Relaxed structures: I4/mmm Na4OI2(001) on Fd-3m Ge(100)

4 cells of Na4OI2(001) on 5 of Ge(100), with [100] along [01-3]; the film is strained by −2.8% and −2.8% in the plane and +2.0% along its normal. The learned potential PET-MAD placed the film on the substrate, for up to three pairs of terminations. DFT then relaxed up to 6 Å on each side of the interface, with the rest of the substrate held and the rest of the film rigid, and the same atoms of each slab alone.

The interface (80 Ge, 10 H, 24 I, 48 Na and 12 O atoms), relaxed in r2SCAN+rVV10:
174
Lattice="4.0008 8.0016 0 -8.0016 4.0008 0 0 0 60.48" pbc="T T F"
H -2.807 2.016 7.272
H -1.188 2.007 7.277
H -6.807 6.016 7.272
H -5.189 6.008 7.277
H -2.807 6.016 7.272
H -1.188 6.008 7.277
H 1.194 6.016 7.272
H 2.812 6.008 7.277
H -2.807 10.017 7.272
H -1.188 10.009 7.277
Ge -3.996 2.009 8.216
Ge 0.005 2.009 8.216
Ge -3.996 6.01 8.216
Ge 0.005 6.01 8.216
Ge -3.996 10.011 8.216
Ge 0.003 0.008 9.594
Ge -3.997 4.009 9.594
Ge 0.003 4.009 9.594
Ge -3.997 8.01 9.594
Ge 0.003 8.01 9.594
Ge -5.998 4.005 11.003
Ge -1.997 4.005 11.003
Ge 2.004 4.005 11.003
Ge -1.997 8.006 11.003
Ge 2.004 8.006 11.003
Ge -1.999 2.005 12.424
Ge -6 6.005 12.424
Ge -1.999 6.005 12.424
Ge 2.001 6.005 12.424
Ge -2 10.006 12.424
Ge -4.001 2 13.841
Ge 0 2 13.841
Ge -4.001 6.001 13.841
Ge 0 6.001 13.841
Ge -4.001 10.002 13.841
Ge 0 0 15.255
Ge -4.001 4.001 15.255
Ge 0 4.001 15.255
Ge -4.001 8.002 15.255
Ge 0 8.002 15.255
Ge -6.001 4.001 16.67
Ge -2 4.001 16.67
Ge 2 4.001 16.67
Ge -2 8.002 16.67
Ge 2 8.002 16.67
Ge -2 2 18.084
Ge -6.001 6.001 18.084
Ge -2 6.001 18.084
Ge 2 6.001 18.084
Ge -2 10.002 18.084
Ge -4.001 2 19.499
Ge 0 2 19.499
Ge -4.001 6.001 19.499
Ge 0 6.001 19.499
Ge -4.001 10.002 19.499
Ge 0 0 20.913
Ge -4.001 4.001 20.913
Ge 0 4.001 20.913
Ge -4.001 8.002 20.913
Ge 0 8.002 20.913
Ge -6.001 4.001 22.328
Ge -2 4.001 22.328
Ge 2 4.001 22.328
Ge -2 8.002 22.328
Ge 2 8.002 22.328
Ge -2 2 23.742
Ge -6.001 6.001 23.742
Ge -2 6.001 23.742
Ge 2 6.001 23.742
Ge -2 10.002 23.742
Ge -0.01 1.928 25.134
Ge 0.004 6.061 25.148
Ge -3.992 9.926 25.147
Ge -4.01 2.061 25.158
Ge -3.993 6.009 25.206
Ge 0.003 3.987 26.436
Ge 3.946 7.902 26.542
Ge 0.048 8.091 26.586
Ge -3.996 4.024 26.665
Ge -3.991 7.985 26.679
Ge -6.087 3.926 28.023
Ge -1.907 3.876 28.008
Ge 1.917 4.131 27.981
Ge 2.018 8.002 28.048
Ge -1.962 8.122 28.12
Ge -0.988 5.978 28.878
Ge -6.933 6.042 28.952
Ge -1.44 1.956 29.527
Ge 1.451 6.035 29.496
Ge -1.281 10.115 29.489
I -5.557 6.371 31.877
I -3.402 10.411 31.905
I -1.523 4.532 32.271
Na -0.582 1.438 32.381
Na -4.425 3.39 32.384
Na 1.521 5.425 32.406
Na -2.528 7.443 32.418
I 0.462 8.387 32.428
Na -6.503 4.428 34.62
O -0.492 1.419 34.669
Na -2.511 2.424 34.69
O -4.516 3.442 34.682
Na 0.486 3.426 34.656
Na -3.499 5.422 34.685
O 1.518 5.407 34.688
Na -0.513 6.424 34.68
O -2.543 7.437 34.695
Na 2.473 7.434 34.699
Na -4.51 8.426 34.717
Na -1.504 9.43 34.676
Na -0.508 1.425 36.967
Na -4.509 3.426 36.967
Na 1.492 5.426 36.967
Na -2.509 7.426 36.967
I -1.507 4.426 37.154
I -5.508 6.426 37.154
I 0.493 8.427 37.154
I -3.507 10.427 37.154
I -0.507 1.426 40.235
I -4.508 3.427 40.235
I 1.493 5.427 40.235
I -2.508 7.428 40.235
Na -1.508 4.426 40.422
Na -5.509 6.427 40.422
Na 0.493 8.427 40.422
Na -3.508 10.428 40.422
Na -2.508 2.426 42.71
Na 0.491 3.425 42.709
Na -6.508 4.426 42.71
O -1.508 4.426 42.71
Na -3.51 5.425 42.709
O -5.509 6.427 42.71
Na -0.507 6.426 42.71
Na 2.492 7.425 42.709
Na -4.508 8.427 42.71
O 0.492 8.427 42.71
Na -1.509 9.426 42.709
O -3.509 10.427 42.71
Na -1.508 4.426 44.998
Na -5.509 6.426 44.998
Na 0.492 8.427 44.998
Na -3.509 10.427 44.998
I -0.507 1.425 45.185
I -4.508 3.426 45.185
I 1.494 5.426 45.185
I -2.507 7.427 45.185
I -1.507 4.427 48.267
I -5.508 6.427 48.267
I 0.493 8.428 48.267
I -3.508 10.428 48.267
Na -0.508 1.426 48.453
Na -4.508 3.426 48.453
Na 1.493 5.427 48.453
Na -2.508 7.427 48.453
O -0.501 1.426 50.722
Na -2.499 2.432 50.732
O -4.502 3.426 50.722
Na 0.489 3.429 50.728
Na -6.5 4.432 50.732
Na -3.512 5.429 50.728
O 1.499 5.427 50.722
Na -0.499 6.432 50.732
O -2.502 7.427 50.722
Na 2.489 7.43 50.728
Na -4.5 8.433 50.732
Na -1.511 9.43 50.728
Na -0.507 1.423 52.985
Na -4.508 3.423 52.985
Na 1.493 5.423 52.985
Na -2.508 7.424 52.985
I -1.51 4.424 53.213
I -5.511 6.425 53.213
I 0.491 8.425 53.213
I -3.51 10.425 53.213

The strained slab of I4/mmm Na4OI2(001) alone (24 I, 48 Na and 12 O atoms), relaxed in r2SCAN+rVV10:
84
Lattice="4.0008 8.0016 0 -8.0016 4.0008 0 0 0 34.56" pbc="T T F"
I -1.495 4.414 6.725
I -5.496 6.415 6.725
I 0.505 8.415 6.725
I -3.496 10.415 6.725
Na -0.495 1.413 7.003
Na -4.496 3.414 7.003
Na 1.506 5.414 7.003
Na -2.495 7.415 7.003
O -0.495 1.414 9.261
Na -2.496 2.412 9.253
O -4.496 3.414 9.261
Na 0.505 3.415 9.253
Na -6.497 4.413 9.253
Na -3.496 5.415 9.253
O 1.506 5.415 9.261
Na -0.496 6.413 9.253
O -2.495 7.415 9.261
Na 2.506 7.415 9.253
Na -4.496 8.414 9.253
Na -1.495 9.416 9.253
Na -0.495 1.414 11.535
Na -4.496 3.414 11.535
Na 1.505 5.414 11.535
Na -2.496 7.415 11.535
I -1.494 4.414 11.722
I -5.495 6.415 11.722
I 0.506 8.415 11.722
I -3.495 10.416 11.722
I -0.494 1.415 14.803
I -4.495 3.415 14.803
I 1.506 5.415 14.803
I -2.495 7.416 14.803
Na -1.495 4.415 14.99
Na -5.496 6.415 14.99
Na 0.505 8.416 14.99
Na -3.495 10.416 14.99
Na -2.495 2.414 17.278
Na 0.504 3.413 17.277
Na -6.495 4.414 17.278
O -1.495 4.415 17.278
Na -3.497 5.413 17.277
O -5.496 6.415 17.278
Na -0.494 6.415 17.278
Na 2.504 7.414 17.277
Na -4.495 8.415 17.278
O 0.505 8.415 17.278
Na -1.497 9.414 17.277
O -3.496 10.416 17.278
Na -1.496 4.414 19.566
Na -5.496 6.415 19.566
Na 0.505 8.415 19.566
Na -3.496 10.415 19.566
I -0.494 1.414 19.753
I -4.495 3.414 19.753
I 1.506 5.415 19.753
I -2.494 7.415 19.753
I -1.495 4.415 22.835
I -5.495 6.416 22.835
I 0.506 8.416 22.835
I -3.495 10.416 22.835
Na -0.495 1.414 23.021
Na -4.496 3.415 23.021
Na 1.506 5.415 23.021
Na -2.495 7.415 23.021
O -0.489 1.414 25.29
Na -2.486 2.42 25.3
O -4.489 3.415 25.29
Na 0.502 3.417 25.296
Na -6.487 4.42 25.3
Na -3.499 5.418 25.296
O 1.512 5.415 25.29
Na -0.486 6.421 25.3
O -2.489 7.415 25.29
Na 2.502 7.418 25.296
Na -4.487 8.421 25.3
Na -1.499 9.418 25.296
Na -0.494 1.411 27.553
Na -4.495 3.411 27.553
Na 1.506 5.412 27.553
Na -2.495 7.412 27.553
I -1.497 4.413 27.781
I -5.498 6.413 27.781
I 0.503 8.413 27.781
I -3.497 10.414 27.781
